Relaxed crystal structures

NbZnB (Cmcm), relaxed in r2SCAN:
{"group": "Cmcm", "cell": {"a": 3.224, "b": 15.625, "c": 3.004}, "sites": [["Nb", "4c", 0, 0.4152, 0.25], ["Zn", "4c", 0, 0.2029, 0.25], ["B", "4c", 0, 0.0267, 0.25]]}

NbGaB (Cmcm), relaxed in r2SCAN:
{"group": "Cmcm", "cell": {"a": 3.372, "b": 14.581, "c": 3.096}, "sites": [["Nb", "4c", 0, 0.411, 0.25], ["Ga", "4c", 0, 0.2025, 0.25], ["B", "4c", 0, 0.0281, 0.25]]}

NbCuB (Cmcm), relaxed in r2SCAN:
{"group": "Cmcm", "cell": {"a": 3.283, "b": 13.872, "c": 3.046}, "sites": [["Nb", "4c", 0, 0.4076, 0.25], ["Cu", "4c", 0, 0.2082, 0.25], ["B", "4c", 0, 0.0312, 0.25]]}

MgNb2B5 (R-3m), relaxed in r2SCAN:
{"group": "R-3m", "cell": {"a": 3.09, "c": 58.522}, "sites": [["Mg", "6c", 0, 0, 0.1443], ["Nb", "6c", 0, 0, 0.0282], ["Nb", "6c", 0, 0, 0.0848], ["B", "6c", 0, 0, 0.3333], ["B", "6c", 0, 0, 0.2765], ["B", "6c", 0, 0, 0.3902], ["B", "6c", 0, 0, 0.2189], ["B", "6c", 0, 0, 0.4478]]}

Mg2Zr2Nb3B12 (R-3m), relaxed in r2SCAN:
{"group": "R-3m", "cell": {"a": 3.107, "c": 70.059}, "sites": [["Mg", "6c", 0, 0, 0.148], ["Nb", "3a", 0, 0, 0], ["Zr", "6c", 0, 0, 0.0492], ["Nb", "6c", 0, 0, 0.0985], ["B", "6c", 0, 0, 0.3095], ["B", "6c", 0, 0, 0.3572], ["B", "6c", 0, 0, 0.2585], ["B", "6c", 0, 0, 0.4081], ["B", "6c", 0, 0, 0.2104], ["B", "6c", 0, 0, 0.4563]]}

Y2Mg2Nb3B12 (R-3m), relaxed in r2SCAN:
{"group": "R-3m", "cell": {"a": 3.119, "c": 72.407}, "sites": [["Mg", "6c", 0, 0, 0.1488], ["Nb", "3a", 0, 0, 0], ["Y", "6c", 0, 0, 0.0506], ["Nb", "6c", 0, 0, 0.1011], ["B", "6c", 0, 0, 0.3103], ["B", "6c", 0, 0, 0.3564], ["B", "6c", 0, 0, 0.2554], ["B", "6c", 0, 0, 0.4113], ["B", "6c", 0, 0, 0.2089], ["B", "6c", 0, 0, 0.4578]]}

NbFeB (P-62m), relaxed in r2SCAN:
{"group": "P-62m", "cell": {"a": 6.036, "c": 3.171}, "sites": [["Nb", "3g", 0.5906, 0, 0.5], ["Fe", "3f", 0.2431, 0, 0], ["B", "2c", "1/3", "2/3", 0], ["B", "1b", 0, 0, 0.5]]}

Y2Mg2Nb3B12 (P-6m2), relaxed in r2SCAN:
{"group": "P-6m2", "cell": {"a": 3.118, "c": 48.31}, "sites": [["Mg", "1a", 0, 0, 0], ["Mg", "2g", 0, 0, 0.4464], ["Mg", "1d", "1/3", "2/3", 0.5], ["Nb", "2g", 0, 0, 0.0724], ["Nb", "2g", 0, 0, 0.2238], ["Nb", "2g", 0, 0, 0.3752], ["Y", "2g", 0, 0, 0.1479], ["Y", "2g", 0, 0, 0.2995], ["B", "2h", "1/3", "2/3", 0.0372], ["B", "2i", "2/3", "1/3", 0.0372], ["B", "2h", "1/3", "2/3", 0.1069], ["B", "2i", "2/3", "1/3", 0.1069], ["B", "2h", "1/3", "2/3", 0.1891], ["B", "2i", "2/3", "1/3", 0.1891], ["B", "2h", "1/3", "2/3", 0.2584], ["B", "2i", "2/3", "1/3", 0.2584], ["B", "2h", "1/3", "2/3", 0.3406], ["B", "2i", "2/3", "1/3", 0.3405], ["B", "2h", "1/3", "2/3", 0.4102], ["B", "2i", "2/3", "1/3", 0.41]]}

Y2Mg2Nb3B12 (R3m), relaxed in r2SCAN:
{"group": "R3m", "cell": {"a": 3.111, "c": 73.008}, "sites": [["Mg", "3a", 0, 0, 0], ["Nb", "3a", 0, 0, 0.0476], ["Y", "3a", 0, 0, 0.0978], ["Nb", "3a", 0, 0, 0.148], ["Mg", "3a", 0, 0, 0.1958], ["Nb", "3a", 0, 0, 0.2438], ["Y", "3a", 0, 0, 0.2925], ["B", "3a", 0, 0, 0.3578], ["B", "3a", 0, 0, 0.6912], ["B", "3a", 0, 0, 0.4039], ["B", "3a", 0, 0, 0.7373], ["B", "3a", 0, 0, 0.4584], ["B", "3a", 0, 0, 0.7917], ["B", "3a", 0, 0, 0.5046], ["B", "3a", 0, 0, 0.8379], ["B", "3a", 0, 0, 0.5538], ["B", "3a", 0, 0, 0.8872], ["B", "3a", 0, 0, 0.5999], ["B", "3a", 0, 0, 0.9333]]}
